Relaxed crystal structures

Zr2C (P-3m1), no spin, relaxed in r2SCAN:
{"group": "P-3m1", "cell": {"a": 3.331, "c": 5.451}, "sites": [["Zr", "2d", "1/3", "2/3", 0.2323], ["C", "1a", 0, 0, 0]]}

Zr2C (P-3m1), relaxed in PBEsol:
{"group": "P-3m1", "cell": {"a": 3.294, "c": 5.395}, "sites": [["Zr", "2d", "1/3", "2/3", 0.2336], ["C", "1a", 0, 0, 0]]}
